Relaxed structures from a DFT study of these cases:
- a 2-atom Ru cluster on Si(111), with one CH3 on each top Si atom
- a single Ru adatom on Si(111), with one CH3 on each top Si atom
- a 3-atom Ru cluster on Si(111), with one CH3 on each top Si atom
- a 4-atom Ru cluster on Si(111), with one CH3 on each top Si atom
- a 5-atom Ru cluster on Si(111), with one CH3 on each top Si atom
- a 6-atom Ru cluster on Si(111), with one CH3 on each top Si atom

They can include metastable forms and reference structures, such as a clean host or a free molecule. Learned potentials proposed many of the starting structures, and made any amorphous part.

A slab (C9H36RuSi54, net moment 2 μB), relaxed in r2SCAN+rVV10 with the first 27 atoms held:
100
Lattice="11.531 0 0 -5.7655 9.9861 0 0 0 29.4" pbc="T T F"
H 1.919 1.111 2
H 5.762 1.111 2
H 9.606 1.111 2
H -0.003 4.44 2
H 3.841 4.44 2
H 7.684 4.44 2
H -1.925 7.769 2
H 1.919 7.769 2
H 5.762 7.769 2
Si 1.919 1.111 3.496
Si 5.762 1.111 3.496
Si 9.606 1.111 3.496
Si -0.003 4.44 3.496
Si 3.841 4.44 3.496
Si 7.684 4.44 3.496
Si -1.925 7.769 3.496
Si 1.919 7.769 3.496
Si 5.762 7.769 3.496
Si 3.841 0.002 4.28
Si 7.684 0.002 4.28
Si 11.528 0.002 4.28
Si 1.919 3.33 4.28
Si 5.762 3.33 4.28
Si 9.606 3.33 4.28
Si -0.003 6.659 4.28
Si 3.841 6.659 4.28
Si 7.684 6.659 4.28
Si 7.683 0.002 6.626
Si 1.918 3.331 6.63
Si 5.767 3.327 6.631
Si 9.6 3.33 6.632
Si -0.004 6.666 6.631
Si 3.842 6.665 6.632
Si 7.683 6.659 6.582
Si -1.922 9.984 6.632
Si 5.756 9.985 6.631
Si -0.004 2.221 7.416
Si 3.84 2.221 7.415
Si 7.684 2.218 7.41
Si -1.91 5.543 7.419
Si 1.918 5.55 7.416
Si 5.748 5.54 7.419
Si -3.85 8.895 7.419
Si -0.001 8.88 7.41
Si 3.837 8.88 7.41
Ru 7.681 6.661 8.987
Si -0.007 2.216 9.766
Si 3.847 2.222 9.765
Si 7.685 2.225 9.753
Si -1.847 5.507 9.784
Si 5.683 5.503 9.784
Si 1.913 5.556 9.766
Si -0.008 8.878 9.753
Si 3.841 8.876 9.753
Si -3.852 8.972 9.783
Si 5.766 1.111 10.549
Si 7.679 4.441 10.538
Si -1.925 7.766 10.537
Si 1.916 7.773 10.55
Si 5.763 7.774 10.538
Si 9.603 1.109 10.55
Si 1.923 1.157 10.59
Si 0.031 4.415 10.591
Si 3.799 4.423 10.589
C 7.678 4.489 12.445
C -1.966 7.743 12.443
C 5.802 7.751 12.445
C 1.915 1.14 12.493
C 5.76 1.105 12.455
C 9.597 1.115 12.456
C 0.019 4.429 12.494
C 3.815 4.427 12.492
C 1.923 7.773 12.456
H 5.135 0.297 12.839
H 8.976 0.309 12.849
H 10.607 0.984 12.85
H 5.37 2.046 12.847
H 9.206 2.059 12.84
H 7.098 3.648 12.834
H 7.224 5.407 12.82
H -2.545 6.898 12.818
H 1.323 6.949 12.848
H 5.225 6.918 12.85
H -0.95 7.65 12.832
H 2.938 7.663 12.841
H 6.823 7.675 12.822
H -2.398 8.659 12.849
H 5.372 8.678 12.832
H 1.323 0.302 12.866
H 2.927 1.04 12.887
H 6.767 0.969 12.851
H 1.484 2.059 12.893
H -0.598 3.618 12.886
H 3.21 3.612 12.893
H 1.027 4.314 12.896
H 4.833 4.306 12.867
H 8.688 4.417 12.852
H -0.386 5.372 12.866
H 3.421 5.366 12.883
H 1.512 8.704 12.85

A slab (C9H36RuSi54, net moment 0.4 μB), relaxed in PBEsol with the first 27 atoms held:
100
Lattice="11.531 0 0 -5.7655 9.9861 0 0 0 29.4" pbc="T T F"
H 1.919 1.111 2
H 5.762 1.111 2
H 9.606 1.111 2
H -0.003 4.44 2
H 3.841 4.44 2
H 7.684 4.44 2
H -1.925 7.769 2
H 1.919 7.769 2
H 5.762 7.769 2
Si 1.919 1.111 3.496
Si 5.762 1.111 3.496
Si 9.606 1.111 3.496
Si -0.003 4.44 3.496
Si 3.841 4.44 3.496
Si 7.684 4.44 3.496
Si -1.925 7.769 3.496
Si 1.919 7.769 3.496
Si 5.762 7.769 3.496
Si 3.841 0.002 4.28
Si 7.684 0.002 4.28
Si 11.528 0.002 4.28
Si 1.919 3.33 4.28
Si 5.762 3.33 4.28
Si 9.606 3.33 4.28
Si -0.003 6.659 4.28
Si 3.841 6.659 4.28
Si 7.684 6.659 4.28
Si 7.684 0.001 6.621
Si 1.919 3.33 6.625
Si 5.771 3.329 6.628
Si 9.597 3.33 6.629
Si -0.006 6.667 6.628
Si 3.846 6.667 6.629
Si 7.685 6.659 6.581
Si -1.92 9.98 6.629
Si 5.757 9.981 6.628
Si -0.002 2.221 7.406
Si 3.84 2.221 7.406
Si 7.684 2.214 7.402
Si -1.913 5.544 7.43
Si 1.92 5.548 7.406
Si 5.752 5.542 7.43
Si -3.848 8.89 7.429
Si 0.003 8.881 7.402
Si 3.835 8.882 7.402
Ru 7.686 6.657 8.968
Si 7.685 2.231 9.742
Si -0.012 8.872 9.742
Si 3.851 8.873 9.742
Si -0.006 2.216 9.754
Si 3.847 2.219 9.754
Si -1.826 5.495 9.772
Si 5.669 5.492 9.772
Si 1.918 5.555 9.754
Si -3.848 8.987 9.771
Si 5.766 1.109 10.538
Si 9.604 1.11 10.538
Si 7.684 4.468 10.503
Si -1.948 7.752 10.502
Si 1.92 7.772 10.537
Si 5.788 7.755 10.502
Si 1.922 1.159 10.584
Si 0.04 4.413 10.586
Si 3.798 4.417 10.585
C 5.761 1.098 12.443
C 9.598 1.116 12.443
C 7.671 4.517 12.41
C -1.983 7.715 12.409
C 5.838 7.743 12.409
C 1.929 7.772 12.442
C 1.914 1.145 12.486
C 0.034 4.424 12.488
C 3.813 4.416 12.487
H 5.087 0.314 12.825
H 8.925 0.338 12.836
H 6.77 0.904 12.839
H 10.607 0.924 12.839
H 5.419 2.067 12.841
H 9.257 2.09 12.829
H 7.07 3.676 12.791
H 8.688 4.426 12.825
H 7.224 5.45 12.784
H -2.573 6.864 12.782
H 5.248 6.911 12.825
H 1.274 6.979 12.838
H -0.955 7.607 12.791
H 2.946 7.599 12.828
H 6.869 7.66 12.783
H -2.406 8.643 12.825
H 1.572 8.735 12.838
H 5.415 8.687 12.791
H 1.27 0.334 12.86
H 2.93 0.986 12.881
H 1.533 2.096 12.888
H -0.622 3.632 12.882
H 3.166 3.619 12.886
H 4.835 4.246 12.861
H 1.048 4.263 12.886
H -0.331 5.393 12.864
H 3.457 5.38 12.882

A slab (C9H36RuSi54, net moment 0.5 μB), relaxed in rev-vdW-DF2 with the first 27 atoms held:
100
Lattice="11.531 0 0 -5.7655 9.9861 0 0 0 29.4" pbc="T T F"
H 1.919 1.111 2
H 5.762 1.111 2
H 9.606 1.111 2
H -0.003 4.44 2
H 3.841 4.44 2
H 7.684 4.44 2
H -1.925 7.769 2
H 1.919 7.769 2
H 5.762 7.769 2
Si 1.919 1.111 3.496
Si 5.762 1.111 3.496
Si 9.606 1.111 3.496
Si -0.003 4.44 3.496
Si 3.841 4.44 3.496
Si 7.684 4.44 3.496
Si -1.925 7.769 3.496
Si 1.919 7.769 3.496
Si 5.762 7.769 3.496
Si 3.841 0.002 4.28
Si 7.684 0.002 4.28
Si 11.528 0.002 4.28
Si 1.919 3.33 4.28
Si 5.762 3.33 4.28
Si 9.606 3.33 4.28
Si -0.003 6.659 4.28
Si 3.841 6.659 4.28
Si 7.684 6.659 4.28
Si 7.684 0.002 6.633
Si 1.918 3.33 6.637
Si 5.77 3.328 6.639
Si 9.597 3.33 6.64
Si -0.005 6.667 6.639
Si 3.844 6.667 6.64
Si 7.684 6.659 6.591
Si -1.92 9.981 6.64
Si 5.757 9.982 6.639
Si -0.003 2.222 7.43
Si 3.839 2.221 7.43
Si 7.684 2.215 7.426
Si 1.919 5.548 7.43
Si 0.002 8.881 7.426
Si 3.836 8.881 7.426
Si -1.909 5.542 7.452
Si 5.747 5.539 7.452
Si -3.848 8.896 7.452
Ru 7.682 6.659 8.991
Si -0.006 2.217 9.788
Si 3.844 2.22 9.788
Si 7.684 2.228 9.776
Si -1.832 5.499 9.81
Si 5.672 5.493 9.811
Si 1.917 5.554 9.788
Si -0.009 8.874 9.776
Si 3.846 8.875 9.776
Si -3.85 8.984 9.811
Si 5.764 1.11 10.578
Si 9.603 1.11 10.578
Si 1.92 1.157 10.625
Si 0.035 4.415 10.624
Si 3.799 4.418 10.625
Si 7.683 4.457 10.556
Si -1.94 7.759 10.555
Si 1.919 7.771 10.578
Si 5.777 7.761 10.556
C 1.913 1.142 12.537
C 5.758 1.103 12.492
C 9.6 1.118 12.493
C 0.024 4.429 12.537
C 3.816 4.421 12.537
C 7.676 4.5 12.474
C -1.974 7.732 12.473
C 5.817 7.745 12.473
C 1.927 7.769 12.493
H 1.284 0.322 12.912
H 5.104 0.308 12.879
H 8.95 0.326 12.89
H 6.769 0.935 12.891
H 2.929 1 12.932
H 10.612 0.956 12.889
H 1.516 2.084 12.94
H 5.395 2.063 12.888
H 9.235 2.081 12.879
H -0.617 3.627 12.93
H 3.187 3.615 12.94
H 7.089 3.651 12.856
H 1.036 4.288 12.941
H 4.838 4.273 12.912
H 8.693 4.421 12.884
H -0.361 5.388 12.912
H 3.442 5.376 12.931
H 7.22 5.423 12.856
H -2.553 6.88 12.854
H 5.233 6.909 12.883
H 1.29 6.965 12.889
H -0.947 7.639 12.856
H 2.946 7.615 12.879
H 6.843 7.669 12.855
H -2.407 8.655 12.883
H 1.554 8.723 12.891
H 5.384 8.681 12.856

A slab (C9H36Ru2Si54, net moment 1.5 μB), relaxed in r2SCAN+rVV10 with the first 27 atoms held:
101
Lattice="11.531 0 0 -5.7655 9.9861 0 0 0 29.4" pbc="T T F"
H 1.919 1.111 2
H 5.762 1.111 2
H 9.606 1.111 2
H -0.003 4.44 2
H 3.841 4.44 2
H 7.684 4.44 2
H -1.925 7.769 2
H 1.919 7.769 2
H 5.762 7.769 2
Si 1.919 1.111 3.496
Si 5.762 1.111 3.496
Si 9.606 1.111 3.496
Si -0.003 4.44 3.496
Si 3.841 4.44 3.496
Si 7.684 4.44 3.496
Si -1.925 7.769 3.496
Si 1.919 7.769 3.496
Si 5.762 7.769 3.496
Si 3.841 0.002 4.28
Si 7.684 0.002 4.28
Si 11.528 0.002 4.28
Si 1.919 3.33 4.28
Si 5.762 3.33 4.28
Si 9.606 3.33 4.28
Si -0.003 6.659 4.28
Si 3.841 6.659 4.28
Si 7.684 6.659 4.28
Si 3.803 0.04 6.621
Si 7.72 0.035 6.621
Si -1.922 3.341 6.627
Si 1.915 3.339 6.623
Si 5.766 3.356 6.628
Si -0.004 6.626 6.609
Si -3.841 6.667 6.63
Si 3.836 6.662 6.631
Si 5.758 9.954 6.674
Si -0.005 8.893 7.212
Si -0.004 2.212 7.394
Si 3.843 2.257 7.41
Si 7.685 2.251 7.414
Si -1.936 5.559 7.436
Si 1.928 5.554 7.428
Si 5.766 5.573 7.425
Si -3.815 8.861 7.486
Si 3.804 8.854 7.492
Si 0.004 8.665 9.48
Si -0.003 2.144 9.731
Si 3.805 2.316 9.75
Si 7.721 2.307 9.755
Si -1.912 5.566 9.786
Si 1.91 5.551 9.773
Si 5.77 5.6 9.775
Si 3.751 8.847 9.876
Si -3.759 8.853 9.869
Si 1.948 1.124 10.555
Si 9.585 1.113 10.558
Si 5.757 1.336 10.552
Si -0.006 4.298 10.583
Si 3.83 4.53 10.568
Si 7.705 4.517 10.575
Ru 0.02 6.703 10.631
Si 5.766 7.808 10.584
Si -1.942 7.908 11.139
Si 1.921 7.963 11.183
Ru -0.021 9.314 11.594
C 9.611 1.119 12.461
C 1.98 1.212 12.454
C -0.054 4.372 12.495
C 7.676 4.426 12.476
C 3.859 4.52 12.469
C 5.773 7.79 12.488
C 5.749 1.423 12.552
H 10.313 0.369 12.831
H 2.74 0.532 12.845
H 6.516 2.144 12.829
H 2.231 2.219 12.789
H 8.239 3.561 12.83
H 6.654 4.342 12.848
H 0.255 5.368 12.847
H 4.36 5.413 12.842
H 1.019 0.937 12.892
H 8.621 0.873 12.853
H 4.783 1.748 12.933
H 9.912 2.087 12.862
H 4.402 3.659 12.855
H -1.067 4.204 12.862
H 2.847 4.501 12.879
H 8.124 5.315 12.917
H 6.215 6.87 12.874
H 4.763 7.857 12.878
H 6.343 8.633 12.882
H 0.615 3.644 12.957
C -2.437 7.684 12.979
C 2.405 7.723 13.023
H -3.448 7.324 13.141
H 6.033 0.531 13.194
H 3.021 6.844 13.202
H -1.733 6.978 13.425
H 2.907 8.602 13.43
H -2.335 8.632 13.513
H 1.469 7.587 13.572

A slab (C9H36Ru2Si54, net moment 6 μB), relaxed in r2SCAN+rVV10 with the first 27 atoms held:
101
Lattice="11.531 0 0 -5.7655 9.9861 0 0 0 29.4" pbc="T T F"
H 1.919 1.111 2
H 5.762 1.111 2
H 9.606 1.111 2
H -0.003 4.44 2
H 3.841 4.44 2
H 7.684 4.44 2
H -1.925 7.769 2
H 1.919 7.769 2
H 5.762 7.769 2
Si 1.919 1.111 3.496
Si 5.762 1.111 3.496
Si 9.606 1.111 3.496
Si -0.003 4.44 3.496
Si 3.841 4.44 3.496
Si 7.684 4.44 3.496
Si -1.925 7.769 3.496
Si 1.919 7.769 3.496
Si 5.762 7.769 3.496
Si 3.841 0.002 4.28
Si 7.684 0.002 4.28
Si 11.528 0.002 4.28
Si 1.919 3.33 4.28
Si 5.762 3.33 4.28
Si 9.606 3.33 4.28
Si -0.003 6.659 4.28
Si 3.841 6.659 4.28
Si 7.684 6.659 4.28
Si 7.684 0.002 6.629
Si 11.528 0.002 6.629
Si 1.918 3.329 6.628
Si 5.764 3.33 6.628
Si 9.606 3.331 6.628
Si -3.845 6.662 6.627
Si -0.004 6.66 6.628
Si 3.84 6.661 6.628
Si -1.925 9.985 6.628
Si -0.004 2.22 7.413
Si 3.841 2.218 7.406
Si 7.685 2.221 7.413
Si 1.917 5.55 7.408
Si -1.926 5.55 7.412
Si 5.764 5.552 7.405
Si -3.847 8.88 7.416
Si -0.002 8.878 7.415
Si 3.84 8.879 7.414
Si -0.004 2.218 9.762
Si 3.842 2.21 9.754
Si 7.686 2.22 9.763
Si -1.927 5.553 9.761
Si 1.912 5.553 9.757
Si 5.775 5.558 9.753
Si -3.845 8.881 9.767
Si -0.003 8.877 9.766
Si 3.84 8.879 9.764
Si -0.008 4.437 10.547
Si 3.847 4.44 10.502
Si 1.917 1.114 10.559
Si 5.766 1.111 10.556
Si 9.606 1.111 10.557
Si 7.686 4.438 10.554
Si -1.925 7.769 10.558
Si 1.92 7.769 10.558
Si 5.762 7.773 10.556
C 3.856 4.432 12.424
C 1.918 1.127 12.463
C 5.763 1.112 12.46
C 9.603 1.115 12.462
C -0.022 4.439 12.451
C 7.676 4.444 12.459
C -1.927 7.77 12.463
C 1.918 7.76 12.463
C 5.758 7.773 12.461
H 3.335 3.516 12.752
H -0.627 3.623 12.849
H 4.872 4.421 12.823
H 3.336 5.333 12.786
H 7.269 5.381 12.845
H 5.365 8.715 12.847
H 1.295 0.324 12.863
H 5.145 0.303 12.853
H 9.02 0.281 12.856
H 2.925 0.994 12.863
H 6.773 0.981 12.852
H 10.617 1.03 12.859
H 9.171 2.038 12.85
H 1.527 2.069 12.856
H 5.373 2.051 12.858
H 7.07 3.626 12.851
H 0.992 4.313 12.855
H 8.685 4.331 12.857
H -0.414 5.376 12.85
H -2.528 6.948 12.855
H 1.311 6.943 12.857
H 5.138 6.968 12.858
H 2.929 7.643 12.859
H 6.767 7.645 12.856
H -0.915 7.662 12.858
H -2.341 8.702 12.852
H 1.514 8.694 12.859
Ru 2.683 4.273 14.772
Ru 1.893 4.247 16.864

A slab (C9H36Ru2Si54, net moment 4 μB), relaxed in r2SCAN+rVV10 with the first 27 atoms held:
101
Lattice="11.531 0 0 -5.7655 9.9861 0 0 0 29.4" pbc="T T F"
H 1.919 1.111 2
H 5.762 1.111 2
H 9.606 1.111 2
H -0.003 4.44 2
H 3.841 4.44 2
H 7.684 4.44 2
H -1.925 7.769 2
H 1.919 7.769 2
H 5.762 7.769 2
Si 1.919 1.111 3.496
Si 5.762 1.111 3.496
Si 9.606 1.111 3.496
Si -0.003 4.44 3.496
Si 3.841 4.44 3.496
Si 7.684 4.44 3.496
Si -1.925 7.769 3.496
Si 1.919 7.769 3.496
Si 5.762 7.769 3.496
Si 3.841 0.002 4.28
Si 7.684 0.002 4.28
Si 11.528 0.002 4.28
Si 1.919 3.33 4.28
Si 5.762 3.33 4.28
Si 9.606 3.33 4.28
Si -0.003 6.659 4.28
Si 3.841 6.659 4.28
Si 7.684 6.659 4.28
Si 0 0.002 6.629
Si 3.845 0 6.627
Si 7.683 0.003 6.626
Si 1.918 3.33 6.629
Si 5.758 3.33 6.627
Si 9.606 3.33 6.629
Si -0.003 6.659 6.629
Si 3.837 6.662 6.628
Si 7.684 6.658 6.629
Si -0.003 2.221 7.415
Si 3.838 2.217 7.411
Si 7.681 2.222 7.408
Si -1.925 5.549 7.413
Si 1.918 5.549 7.415
Si 5.758 5.55 7.408
Si -3.841 8.878 7.409
Si 0.001 8.877 7.415
Si 3.84 8.883 7.409
Si -0.003 2.22 9.765
Si 3.839 2.216 9.76
Si 7.681 2.212 9.756
Si 1.917 5.55 9.765
Si 5.755 5.545 9.758
Si -1.918 5.552 9.763
Si -3.835 8.883 9.757
Si 0.002 8.875 9.765
Si 3.832 8.883 9.758
Si 7.684 4.436 10.522
Si 5.766 7.775 10.51
Si 1.917 1.11 10.558
Si 5.759 1.108 10.555
Si 9.604 1.116 10.555
Si -0.002 4.438 10.558
Si 3.833 4.432 10.554
Si -1.919 7.769 10.561
Si 1.924 7.766 10.563
C 7.635 4.463 12.434
C 5.764 7.819 12.414
C 1.905 1.087 12.463
C 5.756 1.102 12.46
C 9.564 1.159 12.459
C -0.003 4.438 12.464
C 3.813 4.381 12.457
C -1.861 7.765 12.465
C 1.965 7.769 12.467
H 6.365 0.284 12.85
H 0.887 0.992 12.844
H 4.743 0.978 12.847
H 8.543 1.055 12.828
H 9.96 2.105 12.831
H 4.388 3.533 12.835
H 2.795 4.286 12.839
H 6.596 4.304 12.768
H 8.007 5.431 12.802
H -1.216 6.962 12.825
H 2.583 6.954 12.849
H 6.677 7.293 12.787
H 4.848 7.39 12.831
H -1.462 8.707 12.844
H 2.38 8.704 12.849
H 5.861 8.829 12.812
H 2.484 0.246 12.851
H 10.157 0.356 12.899
H 2.329 2.005 12.873
H 6.154 2.035 12.864
H 0.566 3.594 12.857
H 8.244 3.685 12.896
H -1.019 4.367 12.857
H 4.238 5.289 12.906
H 0.442 5.353 12.857
H -2.844 7.622 12.92
H 0.964 7.651 12.886
Ru 6.273 6.033 14.325
Ru 5.641 6.96 16.129

A slab (C9H36Ru2Si54), relaxed in r2SCAN+rVV10 with the first 27 atoms held:
101
Lattice="11.531 0 0 -5.7655 9.9861 0 0 0 29.4" pbc="T T F"
H 1.919 1.111 2
H 5.762 1.111 2
H 9.606 1.111 2
H -0.003 4.44 2
H 3.841 4.44 2
H 7.684 4.44 2
H -1.925 7.769 2
H 1.919 7.769 2
H 5.762 7.769 2
Si 1.919 1.111 3.496
Si 5.762 1.111 3.496
Si 9.606 1.111 3.496
Si -0.003 4.44 3.496
Si 3.841 4.44 3.496
Si 7.684 4.44 3.496
Si -1.925 7.769 3.496
Si 1.919 7.769 3.496
Si 5.762 7.769 3.496
Si 3.841 0.002 4.28
Si 7.684 0.002 4.28
Si 11.528 0.002 4.28
Si 1.919 3.33 4.28
Si 5.762 3.33 4.28
Si 9.606 3.33 4.28
Si -0.003 6.659 4.28
Si 3.841 6.659 4.28
Si 7.684 6.659 4.28
Si 3.862 0.036 6.617
Si 7.682 0.03 6.633
Si 11.514 0.01 6.627
Si 1.901 3.325 6.626
Si 9.58 3.345 6.633
Si 5.741 3.381 6.64
Si -3.829 6.74 6.612
Si -0.022 6.676 6.64
Si 3.81 6.678 6.635
Si -0.029 2.228 7.403
Si 3.831 2.237 7.408
Si 7.66 2.254 7.429
Si 1.898 5.544 7.401
Si -1.948 5.554 7.446
Si 5.783 5.632 7.356
Si -3.825 8.943 7.394
Si 0.003 8.898 7.42
Si 3.825 8.891 7.413
Ru 7.176 6.149 9.219
Si 5.91 4.18 9.442
Si -0.036 2.188 9.747
Si 1.888 5.554 9.744
Si -3.83 8.81 9.731
Si 3.774 2.156 9.758
Si 7.628 2.284 9.802
Si -1.878 5.579 9.808
Si 3.866 8.83 9.754
Si 0.038 8.897 9.773
Si 1.852 1.026 10.542
Si 5.773 7.611 10.484
Si 5.734 1.113 10.57
Si 9.59 1.081 10.554
Si 0.012 4.395 10.555
Si -1.87 7.805 10.566
Si 1.938 7.758 10.551
Si 3.661 4.33 10.654
Si 7.818 4.492 10.878
Ru 5.548 5.419 11.346
C 1.888 1.08 12.445
C 5.869 7.766 12.434
C 9.632 1.056 12.457
C 5.793 1.154 12.472
C 0.063 4.379 12.458
C 1.967 7.7 12.455
C -1.889 7.803 12.469
C 3.765 4.386 12.576
H 6.878 8.037 12.745
H 2.903 0.922 12.813
H 6.792 0.888 12.823
H 10.649 0.89 12.817
H 1.548 2.051 12.808
H 5.574 2.161 12.835
H 1.093 4.289 12.804
C 8.057 4.367 12.773
H 1.298 6.925 12.831
H 2.975 7.475 12.812
H 5.168 8.533 12.77
H 1.248 0.314 12.884
H 9.003 0.254 12.85
H 5.082 0.461 12.923
H 9.277 1.998 12.877
H -0.493 3.531 12.859
H -0.356 5.295 12.877
H -2.538 7.015 12.854
H -0.884 7.635 12.859
H 1.655 8.651 12.89
H -2.247 8.756 12.861
H 3.673 3.384 12.998
H 4.791 4.705 12.984
H 5.601 6.869 13.035
H -2.43 4.257 13.065
H 3.056 5.061 13.054
H 7.49 3.518 13.161
H 7.67 5.269 13.259

A slab (C9H36Ru2Si54), relaxed in r2SCAN+rVV10 with the first 27 atoms held:
101
Lattice="11.531 0 0 -5.7655 9.9861 0 0 0 29.4" pbc="T T F"
H 1.919 1.111 2
H 5.762 1.111 2
H 9.606 1.111 2
H -0.003 4.44 2
H 3.841 4.44 2
H 7.684 4.44 2
H -1.925 7.769 2
H 1.919 7.769 2
H 5.762 7.769 2
Si 1.919 1.111 3.496
Si 5.762 1.111 3.496
Si 9.606 1.111 3.496
Si -0.003 4.44 3.496
Si 3.841 4.44 3.496
Si 7.684 4.44 3.496
Si -1.925 7.769 3.496
Si 1.919 7.769 3.496
Si 5.762 7.769 3.496
Si 3.841 0.002 4.28
Si 7.684 0.002 4.28
Si 11.528 0.002 4.28
Si 1.919 3.33 4.28
Si 5.762 3.33 4.28
Si 9.606 3.33 4.28
Si -0.003 6.659 4.28
Si 3.841 6.659 4.28
Si 7.684 6.659 4.28
Si 0.01 0.004 6.631
Si 3.843 0.005 6.641
Si 7.674 0.007 6.63
Si 1.929 3.344 6.638
Si 9.607 3.319 6.626
Si 5.754 3.353 6.635
Si -3.832 6.674 6.618
Si -0.031 6.675 6.616
Si 3.84 6.71 6.62
Si 0.008 2.222 7.408
Si 3.846 2.222 7.435
Si 7.672 2.226 7.403
Si -1.93 5.533 7.405
Si 1.911 5.604 7.363
Si 5.758 5.602 7.375
Si -3.842 8.874 7.44
Si -0.001 8.873 7.44
Si 3.841 8.916 7.429
Si 7.678 2.154 9.744
Si 1.904 5.332 9.656
Si 5.785 5.433 9.677
Si -1.928 5.482 9.75
Si 0.007 2.147 9.752
Si 3.853 2.079 9.781
Si -3.857 8.781 9.799
Si 0.042 8.757 9.8
Si 3.867 8.923 9.78
Si 9.6 1.123 10.548
Si -0.02 4.338 10.535
Si 3.862 4.279 10.507
Si 7.666 4.355 10.504
Si 1.917 1.022 10.563
Si 5.79 1.005 10.562
Si -1.914 7.683 10.567
Si 2.03 7.833 10.722
Si 5.707 7.83 10.705
Ru 2.494 5.838 11.763
Ru 5.063 5.888 11.815
C 9.556 1.279 12.446
C -0.064 4.336 12.445
C 7.522 4.473 12.411
C 5.741 1.125 12.461
C 2.016 1.16 12.456
C -1.927 7.626 12.469
C 1.922 8.049 12.643
C 5.79 8.148 12.613
H 5.313 2.09 12.748
H 2.244 2.194 12.727
H 9.158 2.257 12.72
H 7 5.395 12.74
H 2.824 0.539 12.843
H 6.984 3.623 12.828
H -1.028 3.941 12.77
H -2.728 6.977 12.828
H 5.115 0.343 12.891
H 8.907 0.529 12.897
H 6.735 1.044 12.902
H 10.548 1.189 12.89
H 0.707 3.692 12.87
H 8.501 4.53 12.894
H 0.033 5.334 12.878
H -0.983 7.236 12.853
H -4.721 8.368 12.932
H 0.991 8.545 12.918
H -2.081 8.616 12.899
H 5.126 8.957 12.916
H 1.093 0.862 12.955
H 2.772 8.574 13.072
H 1.857 7.08 13.224
H 5.471 7.278 13.254
H 2.883 4.904 13.506
C 3.986 5.158 13.545
H 4.416 4.186 13.804
H 4.073 5.829 14.404

A slab (C9H36Ru2Si54, net moment 4 μB), relaxed in r2SCAN+rVV10 with the first 27 atoms held:
101
Lattice="11.531 0 0 -5.7655 9.9861 0 0 0 29.4" pbc="T T F"
H 1.919 1.111 2
H 5.762 1.111 2
H 9.606 1.111 2
H -0.003 4.44 2
H 3.841 4.44 2
H 7.684 4.44 2
H -1.925 7.769 2
H 1.919 7.769 2
H 5.762 7.769 2
Si 1.919 1.111 3.496
Si 5.762 1.111 3.496
Si 9.606 1.111 3.496
Si -0.003 4.44 3.496
Si 3.841 4.44 3.496
Si 7.684 4.44 3.496
Si -1.925 7.769 3.496
Si 1.919 7.769 3.496
Si 5.762 7.769 3.496
Si 3.841 0.002 4.28
Si 7.684 0.002 4.28
Si 11.528 0.002 4.28
Si 1.919 3.33 4.28
Si 5.762 3.33 4.28
Si 9.606 3.33 4.28
Si -0.003 6.659 4.28
Si 3.841 6.659 4.28
Si 7.684 6.659 4.28
Si 7.683 0.002 6.629
Si 11.528 0.002 6.629
Si 1.916 3.33 6.629
Si 5.763 3.33 6.629
Si 9.605 3.33 6.629
Si -0.006 6.661 6.628
Si 3.841 6.661 6.629
Si 7.684 6.658 6.629
Si -1.924 9.983 6.626
Si -0.004 2.22 7.413
Si 3.839 2.216 7.401
Si 7.684 2.221 7.414
Si -1.925 5.549 7.415
Si 5.762 5.549 7.413
Si 1.916 5.552 7.406
Si -3.846 8.877 7.409
Si -0.002 8.879 7.416
Si 3.839 8.88 7.412
Si 3.842 2.205 9.748
Si -0.004 2.221 9.764
Si 7.686 2.223 9.765
Si -1.925 5.551 9.765
Si 1.908 5.561 9.756
Si 5.778 5.561 9.765
Si -3.842 8.879 9.757
Si -0.002 8.879 9.768
Si 3.841 8.882 9.761
Si 3.841 4.438 10.487
Si 1.917 1.109 10.552
Si 5.766 1.113 10.557
Si 9.606 1.113 10.557
Si -0.004 4.439 10.555
Si 7.689 4.438 10.563
Si -1.924 7.769 10.557
Si 1.923 7.775 10.56
Si 5.764 7.781 10.551
C 3.775 4.341 12.414
C 1.906 1.085 12.458
C 5.748 1.121 12.463
C 9.599 1.111 12.462
C -0.005 4.435 12.463
C 7.689 4.44 12.466
C -1.93 7.764 12.462
C 1.915 7.78 12.464
C 5.764 7.785 12.452
H 2.721 4.203 12.685
H 2.5 0.254 12.842
H 0.889 0.97 12.836
H 4.734 0.998 12.845
H 8.583 1.014 12.848
H 4.378 3.496 12.752
H 4.162 5.331 12.789
H -2.943 7.648 12.85
H 6.181 8.713 12.847
H 6.353 0.305 12.863
H 10.186 0.281 12.858
H 2.314 2.006 12.878
H 10.018 2.038 12.857
H 6.147 2.055 12.863
H 0.562 3.588 12.857
H 8.279 3.611 12.861
H -1.022 4.357 12.85
H 6.679 4.351 12.876
H 0.434 5.352 12.862
H 8.111 5.368 12.856
H -1.327 6.943 12.853
H 2.538 6.982 12.881
H 6.355 6.957 12.853
H 0.903 7.647 12.851
H 4.755 7.676 12.854
H -1.522 8.695 12.859
H 2.3 8.724 12.854
Ru 3.84 4.974 14.715
Ru 5.577 5.794 15.604
